Relaxed structures: P4132 Ta3Al2C(100) on P-3m1 Hf2N2S(01-11)

2 cells of Ta3Al2C(100) on 4 of Hf2N2S(01-11), with [010] along [2-1-10]; the film is strained by +1.4% and +0.8% in the plane and −0.7% along its normal. The learned potential PET-MAD placed the film on the substrate, for up to three pairs of terminations. DFT then relaxed up to 6 Å on each side of the interface, with the rest of the substrate held and the rest of the film rigid, and the same atoms of each slab alone.

The interface (28 Al, 14 C, 64 Hf, 64 N, 32 S and 42 Ta atoms), relaxed in r2SCAN+rVV10:
244
Lattice="-7.1416 0 0 0 -14.2048 0 0 0 48" pbc="T T F"
N -3.577 -8.672 7.2
N -0.006 -8.672 7.2
N -5.362 -1.57 7.2
N -1.791 -1.57 7.2
S -7.137 -11.942 7.828
S -3.566 -11.942 7.828
S -5.351 -4.84 7.828
S -1.781 -4.84 7.828
Hf -5.361 -9.536 7.874
Hf -1.791 -9.536 7.874
Hf -3.576 -2.434 7.874
Hf -0.005 -2.434 7.874
Hf -5.363 -13.979 8.218
Hf -1.793 -13.979 8.218
Hf -3.578 -6.877 8.218
Hf -0.007 -6.877 8.218
N -5.362 -7.707 8.95
N -1.791 -7.707 8.95
N -3.577 -0.604 8.95
N -0.006 -0.604 8.95
N -5.355 -10.207 9.892
N -1.784 -10.207 9.892
N -7.14 -3.105 9.892
N -3.57 -3.105 9.892
Hf -3.571 -11.082 10.618
Hf 0 -11.082 10.618
Hf -5.356 -3.979 10.618
Hf -1.785 -3.979 10.618
S -5.358 -13.209 10.807
S -1.787 -13.209 10.807
S -3.572 -6.106 10.807
S -0.002 -6.106 10.807
Hf -5.356 -8.292 10.933
Hf -1.785 -8.292 10.933
Hf -3.57 -1.189 10.933
Hf 0.001 -1.189 10.933
N -7.141 -9.152 11.61
N -3.57 -9.152 11.61
N -5.356 -2.049 11.61
N -1.785 -2.049 11.61
N -3.571 -11.574 12.714
N 0 -11.574 12.714
N -5.356 -4.471 12.714
N -1.785 -4.471 12.714
Hf -5.356 -12.423 13.448
Hf -1.785 -12.423 13.448
Hf -3.571 -5.321 13.448
Hf 0 -5.321 13.448
S -5.356 -7.473 13.553
S -1.785 -7.473 13.553
S -3.571 -0.37 13.553
S 0 -0.37 13.553
Hf -3.571 -9.625 13.657
Hf 0 -9.625 13.657
Hf -5.356 -2.522 13.657
Hf -1.785 -2.522 13.657
N -5.356 -10.474 14.391
N -1.785 -10.474 14.391
N -3.571 -3.372 14.391
N 0 -3.372 14.391
N -5.356 -12.92 15.498
N -1.785 -12.92 15.498
N -3.571 -5.818 15.498
N 0 -5.818 15.498
Hf -3.571 -13.769 16.232
Hf 0 -13.769 16.232
Hf -5.356 -6.667 16.232
Hf -1.785 -6.667 16.232
S -3.571 -8.819 16.337
S 0 -8.819 16.337
S -5.356 -1.717 16.337
S -1.785 -1.717 16.337
Hf -5.356 -10.971 16.441
Hf -1.785 -10.971 16.441
Hf -3.571 -3.869 16.441
Hf 0 -3.869 16.441
N -3.571 -11.82 17.175
N 0 -11.82 17.175
N -5.356 -4.718 17.175
N -1.785 -4.718 17.175
N -5.356 -7.164 18.282
N -1.785 -7.164 18.282
N -3.571 -0.062 18.282
N 0 -0.062 18.282
Hf -3.571 -8.013 19.016
Hf 0 -8.013 19.016
Hf -5.356 -0.911 19.016
Hf -1.785 -0.911 19.016
S -5.356 -10.165 19.12
S -1.785 -10.165 19.12
S -3.571 -3.063 19.12
S 0 -3.063 19.12
Hf -3.571 -12.318 19.225
Hf 0 -12.318 19.225
Hf -5.356 -5.215 19.225
Hf -1.785 -5.215 19.225
N -5.356 -13.167 19.959
N -1.785 -13.167 19.959
N -3.571 -6.064 19.959
N 0 -6.064 19.959
N -3.571 -8.511 21.066
N 0 -8.511 21.066
N -5.356 -1.408 21.066
N -1.785 -1.408 21.066
Hf -5.356 -9.36 21.8
Hf -1.785 -9.36 21.8
Hf -3.571 -2.257 21.8
Hf 0 -2.257 21.8
S -3.571 -11.512 21.904
S 0 -11.512 21.904
S -5.356 -4.41 21.904
S -1.785 -4.41 21.904
Hf -5.356 -13.664 22.009
Hf -1.785 -13.664 22.009
Hf -3.571 -6.562 22.009
Hf 0 -6.562 22.009
N -5.356 -7.411 22.743
N -1.785 -7.411 22.743
N -3.571 -0.309 22.743
N 0 -0.309 22.743
N -5.329 -9.852 23.849
N -0.024 -2.753 23.849
N -1.734 -9.858 23.854
N -3.646 -2.771 23.854
Hf -7.081 -10.7 24.609
Hf -3.55 -10.695 24.568
Hf -5.435 -3.596 24.646
Hf -1.813 -3.609 24.575
S -5.37 -12.878 24.674
S -1.755 -12.818 24.707
S -0.015 -5.774 24.709
S -3.57 -5.717 24.724
Hf -5.327 -7.889 24.798
Hf -1.732 -7.922 24.781
Hf -3.646 -0.831 24.756
Hf -0.025 -0.793 24.787
N -1.832 -1.634 25.44
N -7.101 -8.747 25.547
N -3.518 -8.734 25.492
N -5.431 -1.655 25.588
N -3.596 -11.184 26.626
N -6.987 -11.199 26.694
N -1.735 -4.07 26.663
N -5.581 -4.035 26.752
Hf -1.725 -11.991 27.232
S -3.644 -14.201 27.264
Hf -3.682 -4.841 27.259
S -5.285 -7.107 27.43
Hf -3.549 -9.268 27.521
Hf -1.896 -2.104 27.464
Hf -5.264 -12.011 27.636
Hf -6.995 -9.263 27.601
Hf -0.098 -4.888 27.681
Hf -5.447 -2.115 27.669
S -0.165 -0.007 27.708
S -1.707 -7.114 27.776
N -1.728 -10.024 28.293
N -3.581 -3.031 28.438
N -5.276 -10.092 28.667
N -0.144 -2.817 28.663
Ta -3.692 -6.642 29.495
Ta -3.319 -13.659 29.567
Al -2.419 -4.181 29.736
Al -2.165 -11.188 29.821
C -5.087 -12.597 29.853
C -5.256 -5.298 29.857
Ta -1.397 -8.516 30.059
Ta -0.885 -1.259 30.058
Al -3.815 -2.115 30.223
Al -4.228 -9.289 30.282
Ta -6.39 -10.979 30.471
Ta -6.632 -3.832 30.511
Ta -6.065 -7.134 31.072
Ta -5.754 -0.128 31.137
Al -1.212 -12.985 31.339
Al -1.41 -5.903 31.295
C -7.098 -9.02 31.551
C -7.024 -1.992 31.719
Ta -4.069 -12.001 31.784
Ta -4.173 -4.904 31.797
Al -3.218 -7.621 32.083
Al -3.046 -0.5 32.13
Ta -1.793 -3.125 32.23
Ta -1.69 -10.249 32.276
Ta -5.413 -9.597 32.823
Ta -5.291 -2.484 32.856
Al -6.774 -5.101 33.046
Al -6.675 -12.188 33.087
C -3.531 -10.721 33.441
Ta -0.563 -7.828 33.44
C -3.525 -3.676 33.467
Ta -0.514 -0.725 33.454
Al -4.912 -13.961 33.827
Al -4.992 -6.857 33.805
Ta -2.314 -12.551 34.032
Ta -2.339 -5.474 34.006
Ta -2.982 -9.002 34.641
Ta -2.949 -1.92 34.653
Al -0.346 -10.41 34.822
Al -0.346 -3.308 34.822
Ta -4.748 -11.379 35.197
C -1.758 -7.247 35.201
Ta -4.748 -4.277 35.197
C -1.758 -0.145 35.201
Al -5.706 -8.644 35.579
Al -5.706 -1.542 35.579
Ta -7.11 -13.147 35.76
Ta -7.11 -6.045 35.76
Ta -3.551 -13.787 36.35
Ta -3.551 -6.685 36.35
Al -2.13 -11.171 36.567
Al -2.13 -4.069 36.567
C -5.369 -12.596 36.944
C -5.369 -5.494 36.944
Ta -1.162 -8.45 36.954
Ta -1.162 -1.348 36.954
Al -3.905 -9.396 37.332
Al -3.905 -2.293 37.332
Ta -6.525 -10.771 37.537
Ta -6.525 -3.669 37.537
Ta -5.873 -7.305 38.101
Ta -5.873 -0.203 38.101
Al -1.358 -12.951 38.307
Al -1.358 -5.848 38.307
Ta -4.105 -12.037 38.603
Ta -4.105 -4.934 38.603
C -7.06 -9.106 38.781
C -7.06 -2.004 38.781
Al -3.118 -7.641 39.126
Al -3.118 -0.538 39.126
Ta -1.805 -10.206 39.259
Ta -1.805 -3.104 39.259
Ta -5.112 -9.648 39.861
Ta -5.112 -2.545 39.861
Al -6.869 -12.097 40.2
Ta -0.513 -7.733 40.194
Al -6.869 -4.995 40.2
Ta -0.513 -0.631 40.194
C -3.534 -10.903 40.408
C -3.534 -3.8 40.408
Al -4.992 -14.001 40.804
Ta -2.494 -12.555 40.842
Al -4.992 -6.898 40.804
Ta -2.494 -5.452 40.842

The strained slab of P4132 Ta3Al2C(100) alone (28 Al, 14 C and 42 Ta atoms), relaxed in r2SCAN+rVV10:
84
Lattice="-7.1416 0 0 0 -14.2048 0 0 0 25.6" pbc="T T F"
Ta -3.575 -13.6 7.136
Ta -3.575 -6.498 7.136
Al -2.138 -11.089 7.157
Al -2.138 -3.986 7.157
C -5.212 -12.538 7.558
C -5.212 -5.436 7.558
Al -4.037 -9.246 7.811
Ta -1.292 -8.448 7.815
Al -4.037 -2.143 7.812
Ta -1.292 -1.346 7.815
Ta -6.519 -11.01 8.149
Ta -6.519 -3.908 8.149
Ta -5.965 -7.187 8.691
Ta -5.965 -0.085 8.691
Al -1.379 -12.949 8.868
Al -1.379 -5.847 8.868
C -7.053 -9.072 9.208
C -7.053 -1.97 9.208
Ta -4.088 -11.978 9.36
Ta -4.088 -4.875 9.36
Al -3.18 -7.597 9.691
Al -3.18 -0.494 9.691
Ta -1.746 -10.232 9.887
Ta -1.746 -3.13 9.887
Ta -5.386 -9.591 10.448
Ta -5.386 -2.489 10.448
Al -6.757 -12.188 10.657
Al -6.757 -5.086 10.657
Ta -0.575 -7.809 11.017
Ta -0.575 -0.707 11.017
C -3.551 -10.72 11.053
C -3.551 -3.618 11.053
Al -4.973 -13.944 11.411
Al -4.973 -6.842 11.411
Ta -2.346 -12.547 11.621
Ta -2.346 -5.444 11.621
Ta -2.984 -8.989 12.263
Ta -2.984 -1.886 12.263
Al -0.36 -10.391 12.424
Al -0.36 -3.288 12.424
Ta -4.763 -11.36 12.798
C -1.772 -7.228 12.803
Ta -4.763 -4.258 12.798
C -1.772 -0.126 12.803
Al -5.72 -8.625 13.18
Al -5.72 -1.522 13.18
Ta -7.125 -13.128 13.362
Ta -7.125 -6.025 13.362
Ta -3.565 -13.768 13.951
Ta -3.565 -6.666 13.951
Al -2.144 -11.152 14.169
Al -2.144 -4.05 14.169
C -5.383 -12.577 14.545
C -5.383 -5.475 14.545
Ta -1.176 -8.431 14.555
Ta -1.176 -1.329 14.555
Al -3.92 -9.376 14.934
Al -3.92 -2.274 14.934
Ta -6.539 -10.752 15.138
Ta -6.539 -3.649 15.138
Ta -5.887 -7.286 15.702
Ta -5.887 -0.183 15.702
Al -1.373 -12.931 15.908
Al -1.373 -5.829 15.908
Ta -4.119 -12.017 16.204
Ta -4.119 -4.915 16.204
C -7.075 -9.087 16.382
C -7.075 -1.984 16.382
Al -3.132 -7.622 16.727
Al -3.132 -0.519 16.727
Ta -1.82 -10.187 16.86
Ta -1.82 -3.084 16.86
Ta -5.127 -9.628 17.462
Ta -5.127 -2.526 17.462
Al -6.883 -12.078 17.802
Ta -0.528 -7.714 17.796
Al -6.883 -4.976 17.802
Ta -0.528 -0.611 17.796
C -3.548 -10.883 18.01
C -3.548 -3.781 18.01
Al -5.006 -13.982 18.405
Ta -2.509 -12.536 18.444
Al -5.006 -6.879 18.405
Ta -2.509 -5.433 18.444

The interface (28 Al, 14 C, 64 Hf, 64 N, 32 S and 42 Ta atoms), relaxed in r2SCAN+rVV10:
244
Lattice="-7.1416 0 0 0 -14.2048 0 0 0 48" pbc="T T F"
N -3.577 -8.672 6.95
N -0.006 -8.672 6.95
N -5.362 -1.57 6.95
N -1.791 -1.57 6.95
S -7.137 -11.942 7.578
S -3.566 -11.942 7.578
Hf -5.361 -9.536 7.624
Hf -1.791 -9.536 7.624
S -5.351 -4.84 7.578
S -1.781 -4.84 7.578
Hf -3.576 -2.434 7.624
Hf -0.005 -2.434 7.624
Hf -5.363 -13.979 7.968
Hf -1.793 -13.979 7.968
Hf -3.578 -6.877 7.968
Hf -0.007 -6.877 7.968
N -5.362 -7.707 8.7
N -1.791 -7.707 8.7
N -3.577 -0.604 8.7
N -0.006 -0.604 8.7
N -5.355 -10.207 9.642
N -1.784 -10.207 9.642
N -7.14 -3.105 9.642
N -3.57 -3.105 9.642
Hf -3.571 -11.082 10.368
Hf 0 -11.082 10.368
Hf -5.356 -3.979 10.368
Hf -1.785 -3.979 10.368
S -5.358 -13.209 10.557
S -1.787 -13.209 10.557
S -3.572 -6.106 10.557
S -0.002 -6.106 10.557
Hf -5.356 -8.292 10.683
Hf -1.785 -8.292 10.683
Hf -3.57 -1.189 10.683
Hf 0.001 -1.189 10.683
N -7.141 -9.152 11.36
N -3.57 -9.152 11.36
N -5.356 -2.049 11.36
N -1.785 -2.049 11.36
N -3.571 -11.574 12.464
N 0 -11.574 12.464
N -5.356 -4.471 12.464
N -1.785 -4.471 12.464
Hf -5.356 -12.423 13.198
Hf -1.785 -12.423 13.198
Hf -3.571 -5.321 13.198
Hf 0 -5.321 13.198
S -5.356 -7.473 13.302
S -1.785 -7.473 13.302
S -3.571 -0.37 13.302
S 0 -0.37 13.302
Hf -3.571 -9.625 13.407
Hf 0 -9.625 13.407
Hf -5.356 -2.522 13.407
Hf -1.785 -2.522 13.407
N -5.356 -10.474 14.141
N -1.785 -10.474 14.141
N -3.571 -3.372 14.141
N 0 -3.372 14.141
N -5.356 -12.92 15.248
N -1.785 -12.92 15.248
N -3.571 -5.818 15.248
N 0 -5.818 15.248
Hf -3.571 -13.769 15.982
Hf 0 -13.769 15.982
Hf -5.356 -6.667 15.982
Hf -1.785 -6.667 15.982
S -3.571 -8.819 16.086
S 0 -8.819 16.086
S -5.356 -1.717 16.086
S -1.785 -1.717 16.086
Hf -5.356 -10.971 16.191
Hf -1.785 -10.971 16.191
Hf -3.571 -3.869 16.191
Hf 0 -3.869 16.191
N -3.571 -11.82 16.925
N 0 -11.82 16.925
N -5.356 -4.718 16.925
N -1.785 -4.718 16.925
N -5.356 -7.164 18.032
N -1.785 -7.164 18.032
N -3.571 -0.062 18.032
N 0 -0.062 18.032
Hf -3.571 -8.013 18.766
Hf 0 -8.013 18.766
Hf -5.356 -0.911 18.766
Hf -1.785 -0.911 18.766
S -5.356 -10.165 18.87
S -1.785 -10.165 18.87
S -3.571 -3.063 18.87
S 0 -3.063 18.87
Hf -3.571 -12.318 18.974
Hf 0 -12.318 18.974
Hf -5.356 -5.215 18.974
Hf -1.785 -5.215 18.974
N -5.356 -13.167 19.709
N -1.785 -13.167 19.709
N -3.571 -6.064 19.709
N 0 -6.064 19.709
N -3.571 -8.511 20.816
N 0 -8.511 20.816
N -5.356 -1.408 20.816
N -1.785 -1.408 20.816
Hf -5.356 -9.36 21.55
Hf -1.785 -9.36 21.55
Hf -3.571 -2.257 21.55
Hf 0 -2.257 21.55
S -3.571 -11.512 21.654
S 0 -11.512 21.654
S -5.356 -4.41 21.654
S -1.785 -4.41 21.654
Hf -5.356 -13.664 21.758
Hf -1.785 -13.664 21.758
Hf -3.571 -6.562 21.758
Hf 0 -6.562 21.758
N -5.356 -7.411 22.493
N -1.785 -7.411 22.493
N -3.571 -0.309 22.493
N 0 -0.309 22.493
N -5.362 -9.841 23.609
N -1.776 -9.839 23.601
N -7.107 -2.751 23.607
N -3.611 -2.747 23.593
Hf -7.13 -10.695 24.316
Hf -3.563 -10.693 24.319
Hf -1.801 -3.582 24.268
S -5.333 -12.883 24.431
S -1.762 -12.849 24.404
S -3.601 -5.781 24.446
Hf -5.355 -3.582 24.387
Hf -1.8 -7.917 24.541
S -0.017 -5.772 24.455
Hf -3.602 -0.812 24.537
Hf -5.351 -7.902 24.567
Hf -7.114 -0.808 24.563
N -1.795 -1.621 25.204
N -3.565 -8.747 25.302
N -0.019 -8.732 25.326
N -5.344 -1.674 25.384
N -7.053 -11.233 26.33
N -3.524 -11.229 26.317
N -1.877 -4.096 26.256
N -5.362 -4.107 26.458
Hf -1.713 -12.115 27.009
Hf -0.049 -4.946 27.009
Hf -5.281 -12.086 27.094
Hf -3.582 -4.981 27.129
Hf -1.835 -2.166 27.235
S -3.463 -14.152 27.284
Hf -7.056 -9.353 27.328
S -7.128 -0.025 27.254
Hf -3.529 -9.326 27.356
S -5.398 -7.132 27.377
Hf -5.456 -2.251 27.505
S -1.922 -7.029 27.616
N -1.714 -10.128 27.933
N -0.191 -3.093 28.024
N -5.301 -10.209 28.08
N -3.38 -3.231 28.303
Ta -1.619 -4.089 29.527
Al -6.782 -12.794 29.615
C -4.913 -1.283 29.602
Ta -1.951 -11.033 29.718
Ta -3.821 -13.743 29.763
Ta -3.494 -6.702 29.824
Al -6.216 -5.508 29.759
Ta -4.721 -10.681 29.978
C -3.745 -8.79 30.102
Ta -4.232 -3.15 30.289
Al -1.465 -8.563 30.669
Al -1.655 -1.611 30.668
C -3.02 -4.909 30.98
C -3.252 -12.015 31.051
Ta -5.776 -7.963 31.216
Ta -6.069 -0.842 31.267
Al -7.04 -10.621 31.493
Al -6.945 -3.535 31.503
Ta -1.427 -13.256 31.637
Ta -1.197 -6.066 31.609
Ta -4.736 -5.488 32.236
Ta -4.932 -12.635 32.254
Al -3.341 -8.048 32.423
Al -3.476 -0.991 32.438
C -6.752 -13.755 32.849
Ta -2.502 -10.839 32.832
C -6.56 -6.682 32.783
Ta -2.474 -3.691 32.772
Al -5.221 -9.885 33.204
Al -5.208 -2.776 33.21
Ta -0.667 -8.44 33.375
Ta -0.759 -1.384 33.412
Ta -0.095 -12.01 34.031
Ta -0.037 -4.944 34.011
Al -2.714 -13.419 34.202
Al -2.648 -6.291 34.185
Ta -5.382 -7.298 34.536
C -1.276 -10.225 34.554
C -1.274 -3.168 34.568
Ta -5.458 -0.199 34.569
Al -4.468 -11.655 34.959
Al -4.468 -4.553 34.959
Ta -3.069 -9.057 35.136
Ta -3.069 -1.955 35.136
Ta -6.641 -9.701 35.768
Ta -6.641 -2.599 35.768
Al -0.897 -14.203 35.926
Al -0.897 -7.1 35.926
Ta -1.873 -11.462 36.313
C -4.855 -8.501 36.327
Ta -1.873 -4.36 36.313
C -4.855 -1.399 36.327
Al -6.259 -12.425 36.711
Al -6.259 -5.322 36.711
Ta -3.662 -13.819 36.889
Ta -3.662 -6.717 36.889
Ta -4.301 -10.272 37.515
Ta -4.301 -3.17 37.515
Al -1.706 -8.855 37.704
Al -1.706 -1.753 37.704
C -3.09 -12.061 38.069
Ta -6.092 -7.915 38.082
C -3.09 -4.959 38.069
Ta -6.092 -0.813 38.082
Al -7.055 -10.613 38.471
Al -7.055 -3.511 38.471
Ta -1.29 -13.257 38.568
Ta -1.29 -6.155 38.568
Ta -4.875 -12.673 39.274
Ta -4.875 -5.57 39.274
Al -3.474 -8.11 39.552
Al -3.474 -1.008 39.552
Ta -2.451 -10.791 39.654
Ta -2.451 -3.689 39.654
C -6.634 -13.823 39.887
C -6.634 -6.721 39.887
Al -5.299 -10.068 40.31
Ta -0.698 -8.396 40.306
Al -5.299 -2.966 40.31
Ta -0.698 -1.294 40.306
Ta -0.185 -12.061 40.826
Ta -0.185 -4.958 40.826
Al -2.65 -13.214 41.105
Al -2.65 -6.112 41.105

The strained slab of P4132 Ta3Al2C(100) alone (28 Al, 14 C and 42 Ta atoms), relaxed in r2SCAN+rVV10:
84
Lattice="-7.1416 0 0 0 -14.2048 0 0 0 25.6" pbc="T T F"
C -2.924 -9.163 6.921
Ta -1.888 -11.061 7.102
Ta -1.805 -4.5 7.125
Al -6.378 -12.476 7.21
Al -6.217 -5.599 7.266
Ta -3.782 -13.54 7.387
Ta -3.657 -7.065 7.478
C -4.073 -1.328 7.641
Ta -4.306 -3.346 7.972
Al -1.883 -1.772 7.956
Ta -4.344 -10.153 8.085
Al -1.508 -8.691 8.242
C -3.127 -5.122 8.517
C -3.125 -11.877 8.557
Ta -5.98 -0.782 8.687
Ta -5.96 -7.928 8.847
Al -7.042 -3.526 8.879
Al -7.038 -10.625 8.996
Ta -1.353 -13.208 9.069
Ta -1.301 -6.191 9.183
Ta -4.816 -12.589 9.801
Ta -4.747 -5.556 9.839
Al -3.455 -0.995 9.884
Al -3.432 -8.159 10.013
C -6.691 -13.775 10.28
Ta -2.469 -3.737 10.279
Ta -2.481 -10.818 10.389
C -6.623 -6.652 10.381
Al -5.243 -2.808 10.671
Al -5.247 -9.892 10.771
Ta -0.741 -1.403 10.846
Ta -0.712 -8.472 10.954
Ta -0.075 -12.082 11.543
Ta -0.056 -4.943 11.553
Al -2.68 -13.454 11.689
Al -2.668 -6.329 11.737
Ta -5.428 -0.238 12.032
C -1.238 -10.267 12.113
Ta -5.413 -7.314 12.117
C -1.265 -3.164 12.078
Al -4.454 -11.675 12.489
Al -4.454 -4.573 12.489
Ta -3.055 -9.077 12.666
Ta -3.055 -1.975 12.666
Ta -6.628 -9.721 13.298
Ta -6.628 -2.619 13.298
Al -0.883 -7.12 13.456
Al -0.883 -0.018 13.456
Ta -1.859 -11.482 13.843
Ta -1.859 -4.38 13.843
C -4.841 -8.521 13.857
C -4.841 -1.419 13.857
Al -6.246 -12.445 14.241
Al -6.246 -5.343 14.241
Ta -3.648 -13.839 14.419
Ta -3.648 -6.737 14.419
Ta -4.287 -10.292 15.045
Ta -4.287 -3.19 15.045
Al -1.692 -8.875 15.234
Al -1.692 -1.773 15.234
C -3.077 -12.082 15.599
Ta -6.078 -7.936 15.612
C -3.077 -4.979 15.599
Ta -6.078 -0.833 15.612
Al -7.041 -10.633 16.001
Al -7.041 -3.531 16.001
Ta -1.276 -13.277 16.098
Ta -1.276 -6.175 16.098
Ta -4.862 -12.693 16.804
Ta -4.862 -5.59 16.804
Al -3.46 -8.13 17.082
Al -3.46 -1.028 17.082
Ta -2.438 -10.812 17.184
Ta -2.438 -3.709 17.184
C -6.62 -13.843 17.417
C -6.62 -6.741 17.417
Al -5.285 -10.088 17.84
Ta -0.685 -8.416 17.836
Al -5.285 -2.986 17.84
Ta -0.685 -1.314 17.836
Ta -0.172 -12.081 18.356
Ta -0.172 -4.978 18.356
Al -2.637 -13.234 18.635
Al -2.637 -6.132 18.635
